Relaxed point defects in Zn2NiO4 (P4122)

Each is one defect in a periodic cell, named by the atoms that it adds and removes. Nearby atoms may have rearranged, and its site needn't be the most stable one. Unless it was free, the lattice is the bulk crystal's, which may come from another functional.

O in place of one Zn atom (Ni16O65Zn31, charge -1, atomic moments summing to 0.9 μB), loosely relaxed in r2SCAN:
112
Lattice="5.8824 5.8824 -8.0957 5.8824 -5.8824 -8.0957 -5.8824 5.8824 -8.0957" pbc="T T T"
O 4.329 3.057 -20.391
Zn 5.939 4.456 -20.252
O 4.291 5.686 -20.254
Ni 2.96 4.356 -20.244
O 7.497 2.992 -20.057
O 2.858 4.305 -18.377
O 6.092 1.6 -18.215
Ni 1.551 2.946 -18.227
Ni 7.422 2.924 -18.195
O 6.115 4.271 -18.169
Ni 1.535 8.826 -18.22
O 2.852 1.592 -18.08
O 2.85 7.47 -18.081
O 8.741 1.566 -18.045
Zn 4.435 4.409 -17.206
O 1.588 2.836 -16.353
O 7.493 2.824 -16.325
O 1.597 8.727 -16.347
O 1.6 0.218 -16.163
O 4.276 0.203 -16.207
O 10.201 0.21 -16.2
Zn 5.884 1.441 -16.168
Ni 2.957 1.53 -16.183
Ni 8.843 1.52 -16.184
O 1.611 6.084 -16.169
O 4.284 6.088 -16.236
Ni 2.949 7.407 -16.205
O 7.511 0.204 -16.149
O 4.304 2.835 -16.04
Zn 1.477 4.398 -15.166
O 3.046 1.625 -14.347
O 8.942 1.578 -14.308
O 3.064 7.452 -14.336
Zn 10.178 -0.093 -14.213
Ni 4.35 2.935 -14.173
O -0.22 4.287 -14.203
O 5.69 4.289 -14.205
Zn -1.456 5.894 -14.163
Zn 4.431 5.874 -14.176
O -0.214 10.177 -14.204
Zn 4.31 0.028 -14.111
O 5.667 1.591 -14.13
O -0.201 1.671 -14.143
O -0.188 7.498 -14.148
O 3.05 4.303 -14.011
Zn 1.487 7.346 -13.169
Zn 7.334 1.473 -13.149
O 0.359 1.485 -12.995
O -1.62 3.074 -12.318
O 4.303 3.054 -12.301
Zn 5.89 -1.478 -12.156
O 7.499 -0.214 -12.183
Zn 5.885 4.421 -12.155
O 1.615 5.687 -12.171
Ni 2.972 -1.595 -12.098
O 1.701 -0.329 -12.129
O 4.299 -0.252 -12.073
Zn 0.027 4.387 -12.144
Ni 2.953 4.365 -12.137
O -1.584 5.674 -12.111
O 4.311 5.68 -12.128
O 7.499 -2.832 -11.997
O 7.469 3.058 -11.996
O 1.632 3.102 -11.947
Zn -1.422 1.488 -11.161
Zn 4.38 1.461 -11.179
Zn 4.419 7.33 -11.157
Zn -1.45 7.357 -11.131
O -3.031 4.294 -10.278
O 2.855 4.323 -10.264
O 6.12 -4.277 -10.21
O 2.869 -1.637 -10.241
Zn 1.501 0.034 -10.192
O 6.087 1.615 -10.17
O 6.112 -1.607 -10.096
Zn 7.346 0.009 -10.128
O 0.218 1.628 -10.131
Ni 1.543 2.967 -10.114
O 0.218 4.293 -10.07
O 6.109 4.288 -10.091
Zn -4.369 5.883 -10.129
Zn 1.466 5.889 -10.124
O 2.857 1.611 -9.96
Zn 4.447 -1.47 -9.102
Zn -1.463 4.419 -9.099
Zn 4.436 4.401 -9.115
Zn 5.906 -4.429 -8.236
O 1.608 2.83 -8.231
O 1.629 0.208 -8.111
O 4.299 0.206 -8.13
Zn 0.013 1.455 -8.116
Ni 2.957 1.526 -8.1
Zn 5.894 1.464 -8.113
O -1.585 2.834 -7.955
O 4.343 -3.071 -7.945
O 4.311 2.837 -7.939
Zn 1.446 -1.443 -7.111
Zn -4.397 4.439 -7.058
Zn 1.429 4.396 -7.096
O 3.064 1.573 -6.223
Ni 4.311 -2.896 -6.089
O -0.178 1.601 -6.083
Ni -1.51 2.93 -6.082
Ni 4.369 2.935 -6.07
O -0.23 4.298 -6.111
O 3.01 -1.544 -5.918
O 3.013 4.249 -5.921
O -2.833 4.253 -5.891
Zn 1.47 1.472 -5.072
O -1.515 2.995 -4.22
O 1.608 -0.191 -4.074
Ni 2.935 -1.502 -4.05

O in place of one Ni atom (Ni15O65Zn32, charge +2), loosely relaxed in r2SCAN:
112
Lattice="5.8824 5.8824 -8.0957 5.8824 -5.8824 -8.0957 -5.8824 5.8824 -8.0957" pbc="T T T"
Zn 4.418 5.909 -22.267
O 4.294 3.071 -20.415
Zn 5.861 4.431 -20.218
O 4.271 5.693 -20.227
O 7.45 3.047 -20.069
Zn 4.413 7.345 -19.227
O 2.833 4.283 -18.385
O 2.734 1.559 -18.3
O 6.034 1.611 -18.191
Ni 1.519 2.933 -18.238
Ni 7.377 2.95 -18.194
O 6.071 4.294 -18.182
Ni 1.525 8.827 -18.226
O 8.693 1.605 -18.054
O 2.839 7.474 -18.061
Zn 4.387 4.379 -17.166
O 1.494 2.88 -16.413
O 1.583 8.689 -16.36
O 7.48 2.87 -16.331
O 4.087 -0.002 -16.166
O 7.431 0.266 -16.152
O 10.21 0.269 -16.231
O 2.937 0.772 -16.191
Zn 5.849 1.586 -16.161
Ni 8.82 1.56 -16.19
O 1.605 6.082 -16.171
O 4.271 6.083 -16.209
Ni 2.938 7.39 -16.188
O 4.379 2.878 -15.968
Zn 1.488 4.379 -15.214
Zn 1.468 10.077 -15.053
O 8.946 1.605 -14.327
O 3.035 7.473 -14.316
O -0.157 1.613 -14.193
O 5.697 1.59 -14.153
O -0.195 4.295 -14.195
O 5.689 4.284 -14.166
Zn -1.462 5.897 -14.175
Zn 4.409 5.871 -14.164
O -0.203 7.513 -14.151
O -0.219 10.186 -14.191
O 3.142 1.557 -14.08
Ni 4.356 2.93 -14.143
O 3.053 -1.577 -13.976
O 8.925 -1.557 -14.036
Zn 4.416 0.035 -14.005
O 3.044 4.28 -13.995
Zn 7.376 1.468 -13.16
Zn 1.484 1.496 -13.133
Zn 1.461 7.345 -13.146
O -1.575 3.047 -12.308
O 4.309 3.073 -12.251
Ni 8.817 -1.51 -12.163
O 7.482 -0.195 -12.166
Zn 0.013 4.429 -12.159
Zn 5.872 4.395 -12.155
O 1.605 5.69 -12.152
Ni 2.928 -1.532 -12.112
Zn 5.887 -1.482 -12.13
O 1.591 -0.208 -12.146
Ni 2.942 4.371 -12.12
O -1.599 5.674 -12.135
O 4.278 5.686 -12.12
O 7.448 -2.808 -12.035
O 4.288 -0.232 -12.023
O 7.477 3.042 -11.999
O 1.582 3.069 -11.964
Zn -1.491 7.378 -11.151
Zn 4.408 1.492 -11.104
Zn 4.379 7.351 -11.125
O 2.806 -1.597 -10.256
O -3.062 4.307 -10.305
O 2.834 4.325 -10.248
O 6.059 -4.288 -10.132
O 6.071 -1.595 -10.119
Zn 1.456 0.015 -10.107
Zn 7.35 -0.009 -10.12
O 0.196 1.631 -10.13
O 6.098 1.612 -10.148
Ni 1.525 2.96 -10.102
O 0.215 4.302 -10.092
O 6.117 4.314 -10.096
Zn 1.461 5.908 -10.114
O 2.82 1.601 -9.958
Zn -1.473 4.2 -9.229
Zn 4.412 -1.439 -9.125
Zn 4.431 4.446 -9.1
O 1.575 2.853 -8.232
Zn 5.906 -4.291 -8.127
O 1.607 0.225 -8.061
O 4.269 0.225 -8.126
Zn -0.002 1.454 -8.085
Ni 2.939 1.548 -8.093
Zn 5.879 1.452 -8.102
O -4.09 5.879 -8.119
O 4.276 -3.01 -7.951
O 4.302 2.854 -7.956
O -1.59 2.808 -7.923
Zn 1.467 -1.442 -7.065
Zn 1.446 4.445 -7.09
O 3.055 1.601 -6.229
Ni 4.381 -2.932 -6.088
Ni -1.534 2.944 -6.057
Ni 4.352 2.961 -6.087
O -0.24 4.315 -6.09
O -0.222 1.612 -6.04
O 3.069 -1.597 -5.93
Zn 1.469 1.492 -5.082
O 1.586 -0.233 -4.162
O -1.601 3.043 -4.187
Ni 2.947 -1.533 -4.074
Zn 1.452 0.038 -2.181

O in place of one Ni atom (Ni15O65Zn32, charge -2), loosely relaxed in r2SCAN:
112
Lattice="5.8824 5.8824 -8.0957 5.8824 -5.8824 -8.0957 -5.8824 5.8824 -8.0957" pbc="T T T"
Zn 5.863 4.423 -20.237
O 4.281 5.704 -20.243
O 7.474 3.046 -20.116
O 2.827 4.326 -18.4
O 6.08 1.606 -18.322
O 2.755 1.636 -18.169
Ni 7.394 2.941 -18.245
Ni 1.495 2.985 -18.241
O 6.076 4.276 -18.213
Ni 1.541 8.864 -18.198
O 8.706 1.589 -18.075
O 2.843 7.493 -18.066
Zn 4.374 4.351 -17.189
O 7.434 2.818 -16.374
O 1.323 3.043 -16.442
Zn 5.767 1.486 -16.275
O 1.61 8.728 -16.336
O 7.507 0.238 -16.184
O 10.209 0.27 -16.242
Ni 8.817 1.549 -16.208
O 1.596 6.117 -16.173
O 4.27 6.068 -16.237
Ni 2.951 7.395 -16.193
O 4.466 2.917 -15.976
O 1.557 0.28 -15.722
O 2.705 1.112 -15.68
Zn 1.467 4.43 -15.201
Zn 7.319 4.381 -15.201
Zn 1.485 10.16 -15.057
Zn 4.529 -0.072 -14.255
O 8.912 1.62 -14.334
O 3.04 7.447 -14.325
Zn 10.283 0.032 -14.199
O 3.028 1.484 -14.236
Ni 4.396 2.944 -14.18
O -0.224 4.315 -14.177
Zn 4.407 5.843 -14.179
O -0.205 7.515 -14.155
O -0.231 10.179 -14.209
O 5.675 1.598 -14.102
O -0.244 1.652 -14.139
O 5.699 4.266 -14.129
O 3.044 4.278 -14.023
Zn 7.351 1.508 -13.161
Zn 1.461 7.334 -13.155
Zn 1.379 1.447 -13.123
O 4.292 3.039 -12.273
O -1.603 3.066 -12.292
O -1.598 8.954 -12.331
Ni 2.955 -1.535 -12.157
Ni 8.816 -1.501 -12.175
Zn 5.891 -1.449 -12.156
O 1.597 -0.232 -12.187
O 4.277 -0.204 -12.173
O 7.495 -0.168 -12.192
Ni 2.95 4.345 -12.15
Zn 0.003 4.44 -12.165
O 1.615 5.672 -12.172
Zn 5.872 4.429 -12.086
O -1.612 5.699 -12.121
O 4.274 5.667 -12.105
O 7.477 -2.806 -12.039
O 1.611 3.027 -12.016
O 7.468 3.073 -11.967
Zn 4.427 1.445 -11.155
Zn -1.471 1.475 -11.145
Zn 4.405 7.341 -11.123
Zn -1.551 7.393 -11.11
O 2.84 -1.592 -10.284
O -3.027 4.332 -10.259
O 2.854 4.282 -10.278
O 6.073 -4.269 -10.161
O 6.04 -1.528 -10.187
O 0.221 1.582 -10.183
Ni 1.55 2.913 -10.156
O 0.254 4.219 -10.169
Zn 1.471 -0.025 -10.127
Zn 7.343 0.019 -10.128
O 6.091 1.651 -10.148
Zn 1.434 5.871 -10.108
Zn -4.318 5.995 -10.142
O 2.857 1.552 -9.978
O 6.165 4.384 -10.018
Zn -1.407 4.284 -9.174
Zn 4.436 -1.446 -9.128
Zn 4.429 4.459 -9.107
O 1.581 2.826 -8.279
Zn 5.892 -4.259 -8.109
O 1.612 0.192 -8.073
O 4.284 0.22 -8.125
Zn 0.009 1.422 -8.108
Ni 2.944 1.526 -8.112
Zn 5.881 1.476 -8.108
O -1.086 5.724 -8.08
O 4.292 2.855 -7.97
O 4.245 -2.979 -7.935
O -1.555 2.774 -7.938
Zn 1.424 4.438 -7.148
O 3.04 1.609 -6.243
Ni 4.331 -2.9 -6.069
Zn 4.407 0.027 -6.071
Ni -1.493 2.887 -6.063
Ni 4.343 2.965 -6.094
O -0.204 1.531 -6.038
O -0.131 4.152 -6.024
O 3.032 4.322 -5.961
O 3.014 -1.56 -5.918
O -2.777 4.274 -5.925
Zn 1.477 1.494 -5.057
O -1.592 3.019 -4.196
Ni 2.934 -1.497 -4.05
O 1.588 -0.205 -4.107

O in place of one Ni atom (Ni15O65Zn32, charge +1, atomic moments summing to 0.9 μB), loosely relaxed in r2SCAN:
112
Lattice="5.8824 5.8824 -8.0957 5.8824 -5.8824 -8.0957 -5.8824 5.8824 -8.0957" pbc="T T T"
Zn 4.421 5.904 -22.273
Zn 5.863 4.433 -20.217
O 4.271 5.69 -20.227
O 7.449 3.045 -20.076
Zn 4.414 7.344 -19.229
O 2.839 4.285 -18.386
O 2.729 1.578 -18.313
O 6.04 1.612 -18.204
Ni 1.51 2.947 -18.238
Ni 7.381 2.95 -18.202
O 6.07 4.289 -18.177
Ni 1.525 8.831 -18.228
O 8.693 1.599 -18.052
O 2.841 7.477 -18.062
Zn 4.387 4.386 -17.169
O 1.502 2.888 -16.412
O 1.583 8.691 -16.36
O 7.473 2.861 -16.336
O 4.124 -0.006 -16.174
O 10.204 0.257 -16.231
O 2.939 0.789 -16.194
Zn 0.038 1.561 -16.208
Zn 5.835 1.559 -16.172
Ni 8.82 1.551 -16.189
O 1.606 6.085 -16.167
O 4.27 6.085 -16.212
Ni 2.938 7.391 -16.19
O 7.435 0.257 -16.149
O 4.373 2.892 -15.963
Zn 1.488 4.385 -15.212
Zn 1.467 10.092 -15.056
O 8.946 1.6 -14.327
O 3.034 7.477 -14.317
O -0.164 1.611 -14.176
O -0.194 4.289 -14.201
O 5.682 4.294 -14.175
Zn -1.455 5.893 -14.178
Zn 4.406 5.881 -14.163
O -0.202 7.509 -14.151
O -0.221 10.182 -14.191
O 3.146 1.581 -14.071
O 5.692 1.598 -14.146
Ni 4.367 2.95 -14.136
O 3.053 -1.572 -13.975
O 8.925 -1.566 -14.033
Zn 4.428 0.032 -14.025
O 3.037 4.286 -13.993
Zn 7.374 1.467 -13.163
Zn 1.472 1.494 -13.126
Zn 1.461 7.343 -13.148
O 4.285 -2.836 -12.281
O -1.574 3.045 -12.303
O -1.586 8.95 -12.319
Ni 8.818 -1.513 -12.162
O 1.592 -0.208 -12.155
O 7.485 -0.199 -12.175
O 4.303 3.068 -12.249
Zn 0.013 4.432 -12.161
Zn 5.874 4.407 -12.151
O 1.604 5.688 -12.151
Ni 2.926 -1.531 -12.11
Zn 5.885 -1.474 -12.133
Ni 2.94 4.369 -12.121
O -1.599 5.673 -12.128
O 4.274 5.684 -12.109
O 7.455 -2.814 -12.034
O 4.278 -0.225 -12.024
O 7.473 3.044 -12.002
O 1.581 3.067 -11.964
Zn -1.478 7.375 -11.159
Zn 4.405 1.492 -11.094
Zn 4.381 7.35 -11.122
O 2.809 -1.593 -10.255
O -3.06 4.311 -10.308
O 2.833 4.317 -10.251
O 6.098 1.615 -10.153
O 6.063 -4.284 -10.137
O 6.078 -1.588 -10.108
Zn 1.448 0.011 -10.103
Zn 7.353 -0.002 -10.121
O 0.195 1.628 -10.133
Ni 1.521 2.958 -10.103
O 0.215 4.298 -10.093
O 6.107 4.308 -10.094
Zn 1.453 5.904 -10.105
O 2.817 1.6 -9.956
Zn -1.473 4.21 -9.228
Zn 4.412 -1.447 -9.123
Zn 4.423 4.442 -9.102
O 1.577 2.852 -8.234
O 1.604 0.222 -8.053
O 4.271 0.223 -8.133
Zn 5.879 1.449 -8.106
Zn -0.003 1.451 -8.081
Ni 2.937 1.543 -8.094
O -4.122 5.875 -8.115
O 4.299 2.851 -7.953
O 4.284 -3.02 -7.947
O -1.59 2.809 -7.923
Zn 1.466 -1.449 -7.065
Zn 1.453 4.442 -7.086
O 3.059 1.601 -6.232
Ni 4.377 -2.932 -6.081
Ni -1.532 2.949 -6.056
Ni 4.355 2.958 -6.084
O -0.233 4.31 -6.094
O -0.222 1.615 -6.034
O 3.067 -1.594 -5.932
Zn 1.471 1.492 -5.091
O 1.596 -0.227 -4.165
Ni 2.948 -1.532 -4.077
Zn 1.442 0.032 -2.164

O in place of one Ni atom (Ni15O65Zn32, charge -1, atomic moments summing to 0.9 μB), loosely relaxed in r2SCAN:
112
Lattice="5.8824 5.8824 -8.0957 5.8824 -5.8824 -8.0957 -5.8824 5.8824 -8.0957" pbc="T T T"
Zn 5.866 4.42 -20.237
O 4.28 5.697 -20.238
O 7.479 3.045 -20.113
O 2.833 4.314 -18.393
O 6.078 1.604 -18.317
O 2.763 1.617 -18.179
Ni 7.394 2.938 -18.242
Ni 1.51 2.966 -18.239
O 6.082 4.278 -18.215
Ni 1.543 8.858 -18.202
O 8.705 1.587 -18.073
O 2.845 7.49 -18.062
Zn 4.391 4.373 -17.193
O 7.435 2.821 -16.373
O 1.36 2.999 -16.432
Zn 5.753 1.496 -16.278
O 1.612 8.728 -16.338
O 7.472 0.235 -16.179
O 10.187 0.253 -16.24
Ni 8.803 1.542 -16.206
O 1.603 6.116 -16.17
O 4.274 6.079 -16.228
Ni 2.955 7.399 -16.19
O 4.455 2.933 -15.98
O 1.596 0.288 -15.765
O 2.69 1.181 -15.722
Zn 1.478 4.429 -15.197
Zn 7.327 4.384 -15.199
Zn 1.488 10.149 -15.05
O 3.014 1.513 -14.268
O 8.911 1.614 -14.336
O 3.045 7.458 -14.321
Zn 4.537 -0.058 -14.209
Zn 10.281 0.026 -14.195
O -0.238 1.637 -14.154
Ni 4.399 2.954 -14.183
O -0.215 4.302 -14.187
Zn -1.468 5.904 -14.168
Zn 4.413 5.854 -14.172
O -0.201 7.513 -14.156
O -0.226 10.182 -14.208
O 5.677 1.604 -14.117
O 5.699 4.267 -14.132
O 3.05 4.284 -14.021
Zn 7.351 1.498 -13.159
Zn 1.462 7.331 -13.152
Zn 1.373 1.447 -13.115
O 4.291 3.036 -12.278
O -1.596 3.057 -12.3
O -1.593 8.95 -12.33
Ni 2.958 -1.533 -12.153
Ni 8.819 -1.506 -12.168
O 1.603 -0.231 -12.187
O 4.282 -0.203 -12.155
O 7.494 -0.177 -12.186
Zn 0.004 4.434 -12.163
O 1.612 5.668 -12.173
Zn 5.893 -1.458 -12.145
Ni 2.949 4.345 -12.148
Zn 5.873 4.42 -12.088
O -1.606 5.688 -12.127
O 4.276 5.664 -12.105
O 7.474 -2.81 -12.028
O 1.604 3.03 -12.011
O 7.471 3.064 -11.971
Zn -1.471 1.471 -11.142
Zn 4.427 1.454 -11.143
Zn 4.405 7.337 -11.124
Zn -1.543 7.384 -11.122
O 2.838 -1.593 -10.286
O -3.029 4.326 -10.269
O 2.85 4.283 -10.278
O 6.079 -4.28 -10.161
O 6.054 -1.542 -10.155
O 0.219 1.586 -10.177
Zn -4.32 5.978 -10.165
Zn 1.47 -0.021 -10.124
Zn 7.349 0.017 -10.127
O 6.095 1.646 -10.145
Ni 1.543 2.919 -10.147
O 0.242 4.233 -10.148
Zn 1.443 5.874 -10.113
O 2.85 1.56 -9.975
O 6.166 4.376 -10.022
Zn -1.42 4.303 -9.165
Zn 4.425 -1.442 -9.129
Zn 4.43 4.448 -9.114
O 1.584 2.827 -8.274
Zn 5.856 -4.284 -8.13
O 1.612 0.194 -8.07
O 4.283 0.22 -8.125
Zn 0.012 1.431 -8.104
Ni 2.945 1.525 -8.108
Zn 5.883 1.473 -8.108
O -1.262 5.805 -8.075
O 4.294 2.851 -7.967
O 4.244 -2.994 -7.946
O -1.556 2.787 -7.935
Zn 1.459 4.43 -7.135
O 3.047 1.607 -6.242
Ni 4.338 -2.912 -6.077
Ni -1.493 2.902 -6.062
Ni 4.351 2.962 -6.093
O -0.204 1.553 -6.035
O -0.136 4.186 -6.047
O 3.041 4.317 -5.95
O 3.026 -1.573 -5.924
O -2.777 4.282 -5.917
Zn 1.481 1.49 -5.058
O -1.583 3.026 -4.195
Ni 2.939 -1.508 -4.058
O 1.59 -0.216 -4.125

Zn in place of one O atom (Ni16O63Zn33, charge +2), relaxed in r2SCAN:
112
Lattice="5.8824 5.8824 -8.0957 5.8824 -5.8824 -8.0957 -5.8824 5.8824 -8.0957" pbc="T T T"
O 4.302 3.06 -20.384
Zn 5.858 4.442 -20.236
O 4.164 5.77 -20.212
O 7.463 3.052 -20.092
O 6.071 1.61 -18.339
O 2.816 4.234 -18.346
Ni 1.496 2.886 -18.204
Ni 7.375 2.958 -18.24
O 6.078 4.312 -18.207
Ni 1.497 8.792 -18.229
O 2.809 1.541 -18.058
O 8.683 1.595 -18.053
O 2.83 7.437 -18.12
Zn 4.405 4.39 -17.204
Zn 5.764 1.428 -16.388
O 1.585 8.701 -16.381
O 1.564 2.806 -16.334
O 7.4 2.854 -16.33
O 1.558 0.193 -16.151
O 4.25 0.169 -16.196
O 10.073 0.207 -16.198
O 7.371 0.26 -16.151
Ni 2.911 1.492 -16.189
Ni 8.749 1.534 -16.198
O 1.594 6.083 -16.159
O 4.299 6.084 -16.242
Ni 2.938 7.387 -16.218
O 4.305 2.773 -16.07
Zn 1.449 4.399 -15.164
Zn 1.441 10.269 -15.202
O 3.022 7.479 -14.358
O 3.068 1.541 -14.325
O 8.701 1.682 -14.303
Zn 10.323 -0.06 -14.222
Zn 4.322 -0.049 -14.185
Ni 4.379 2.874 -14.214
O 5.814 4.131 -14.223
O -0.236 4.241 -14.192
Zn -1.463 5.886 -14.17
Zn 4.363 5.859 -14.203
O -0.205 10.144 -14.173
O -0.292 1.575 -14.137
O -0.22 7.485 -14.131
O 8.914 -1.584 -13.99
Zn 6.826 2.426 -14.022
O 2.985 4.39 -14.023
Zn 1.443 1.484 -13.194
Zn 1.463 7.349 -13.166
Zn 8.431 1.227 -12.364
O 4.31 3.046 -12.354
O -1.653 2.989 -12.299
Ni 2.918 -1.523 -12.164
O 1.58 -0.2 -12.202
O 4.27 -0.186 -12.16
Zn -0.003 4.412 -12.159
Ni 2.926 4.374 -12.187
O 1.584 5.686 -12.179
O 4.252 5.701 -12.158
Ni 8.789 -1.586 -12.114
Zn 5.825 -1.518 -12.137
O 7.427 -0.336 -12.109
O 7.466 2.956 -12.061
Zn 5.81 4.477 -12.106
O -1.631 5.642 -12.118
O 7.464 -2.901 -11.976
O 1.586 3.05 -12.004
Zn 4.432 1.496 -11.162
Zn -1.523 7.339 -11.173
Zn 4.381 7.355 -11.133
Zn -1.3 1.533 -10.967
O 2.821 -1.581 -10.286
O -3.074 4.267 -10.294
O 2.844 4.331 -10.299
Zn 1.527 0.026 -10.162
Zn 1.456 5.88 -10.152
O 6.055 -4.324 -10.145
O 6.041 -1.678 -10.09
O 0.31 1.62 -10.09
O 6.09 1.565 -10.148
Ni 1.566 2.978 -10.123
O 6.066 4.24 -10.105
O 0.2 4.277 -10.112
Zn 7.27 -0.099 -10.032
O 2.889 1.646 -9.971
Zn 4.387 -1.471 -9.101
Zn -1.48 4.392 -9.138
Zn 4.387 4.413 -9.112
O 1.634 2.905 -8.252
Zn 5.831 -4.424 -8.103
O 4.267 0.21 -8.124
O 1.618 0.308 -8.13
Zn 0.019 1.52 -8.067
Zn 5.875 1.457 -8.089
Ni 2.967 1.575 -8.106
O -1.598 2.826 -7.964
O 4.235 -3.052 -7.939
O 4.323 2.853 -7.927
Zn 1.569 -1.303 -7.227
Zn 1.452 4.452 -7.059
O 3.039 1.596 -6.232
Ni 4.308 -2.937 -6.081
Ni -1.55 2.93 -6.088
Ni 4.353 2.94 -6.06
O -0.24 4.295 -6.102
O -0.234 1.578 -6.045
O 3.02 -1.57 -5.93
O -2.881 4.258 -5.932
Zn 1.454 1.436 -5.079
O -1.625 3.036 -4.219
Ni 2.913 -1.532 -4.059
O 1.569 -0.244 -4.084
Zn 1.441 -0.031 -2.013

Zn in place of one O atom (Ni16O63Zn33, charge +4), loosely relaxed in r2SCAN:
112
Lattice="5.8824 5.8824 -8.0957 5.8824 -5.8824 -8.0957 -5.8824 5.8824 -8.0957" pbc="T T T"
O 4.297 3.081 -20.386
Zn 5.844 4.456 -20.227
O 4.154 5.788 -20.212
O 7.453 3.067 -20.08
O 6.082 1.611 -18.386
O 2.807 4.246 -18.352
Ni 1.49 2.892 -18.22
Ni 7.384 2.972 -18.237
O 6.079 4.316 -18.196
Ni 1.52 8.789 -18.225
O 2.801 1.539 -18.072
O 2.846 7.428 -18.098
O 8.667 1.57 -18.042
Zn 4.398 4.412 -17.22
Zn 5.668 1.398 -16.533
O 1.551 2.801 -16.354
O 1.589 8.692 -16.374
O 7.456 2.912 -16.337
O 1.546 0.176 -16.186
O 4.205 0.157 -16.18
O 10.059 0.197 -16.21
Ni 2.872 1.48 -16.212
Ni 8.789 1.568 -16.185
O 4.304 6.062 -16.183
Ni 2.94 7.385 -16.199
O 4.27 2.772 -16.063
O 1.599 6.079 -16.137
O 7.254 0.46 -15.792
Zn 1.429 4.388 -15.205
Zn 1.417 10.262 -15.212
Zn 6.975 2.158 -14.362
O 3.01 1.552 -14.337
O 8.888 1.668 -14.285
O 3.005 7.484 -14.341
Zn 4.237 -0.099 -14.192
Zn 10.329 -0.04 -14.217
O -0.24 1.594 -14.157
Ni 4.232 2.918 -14.222
O 5.898 3.772 -14.197
O -0.212 4.278 -14.198
Zn 4.338 5.936 -14.163
O -0.212 10.158 -14.167
O -0.231 7.5 -14.137
O 8.911 -1.571 -13.995
O 3.038 4.311 -14.038
Zn 1.433 7.395 -13.169
Zn 1.417 1.482 -13.135
O 4.27 2.995 -12.354
Zn 8.409 1.25 -12.35
O -1.599 3.012 -12.296
O 1.622 5.677 -12.255
Ni 2.905 -1.518 -12.15
O 1.571 -0.193 -12.166
O 4.255 -0.179 -12.172
Zn 5.86 4.349 -12.152
Ni 2.94 4.353 -12.168
O 4.304 5.643 -12.189
Ni 8.783 -1.57 -12.124
Zn 5.815 -1.516 -12.131
O 7.416 -0.321 -12.13
Zn -0.004 4.434 -12.145
O -1.627 5.649 -12.125
O 7.461 -2.888 -11.984
O 7.506 2.953 -12.028
O 1.571 3.069 -11.982
Zn -1.553 7.35 -11.213
Zn 4.386 7.326 -11.152
Zn 4.424 1.461 -11.119
Zn -1.296 1.535 -10.975
O 2.822 -1.574 -10.279
O -3.061 4.272 -10.296
O 2.848 4.36 -10.303
O 6.057 -4.327 -10.169
Zn 1.487 5.922 -10.239
O 6.044 -1.667 -10.094
Zn 1.516 0.038 -10.128
O 6.103 1.562 -10.143
O 0.301 1.657 -10.06
Ni 1.564 3.008 -10.099
O 6.075 4.224 -10.128
O 0.24 4.354 -10.069
Zn 7.281 -0.094 -10.033
O 2.872 1.663 -9.954
Zn 4.392 -1.453 -9.102
Zn -1.478 4.378 -9.141
Zn 4.416 4.409 -9.119
O 1.637 2.939 -8.233
Zn 5.835 -4.45 -8.128
O 4.26 0.225 -8.125
O 1.603 0.322 -8.098
Zn 0.018 1.54 -8.05
Zn 5.873 1.467 -8.089
Ni 2.962 1.591 -8.091
O 4.292 -3.051 -7.959
O -1.603 2.823 -7.951
O 4.323 2.861 -7.927
Zn 1.563 -1.275 -7.162
Zn 1.424 4.465 -7.025
O 3.04 1.607 -6.223
Ni 4.374 -2.923 -6.082
Zn 4.413 0.018 -6.077
Ni -1.567 2.936 -6.075
Ni 4.346 2.957 -6.06
O -0.274 4.304 -6.087
O -0.231 1.597 -6.035
O 3.053 -1.577 -5.931
O -2.92 4.246 -5.919
Zn 1.46 1.436 -5.066
O -1.642 3.034 -4.207
Ni 2.931 -1.543 -4.063
O 1.562 -0.276 -4.127
Zn 1.429 -0.04 -2.061
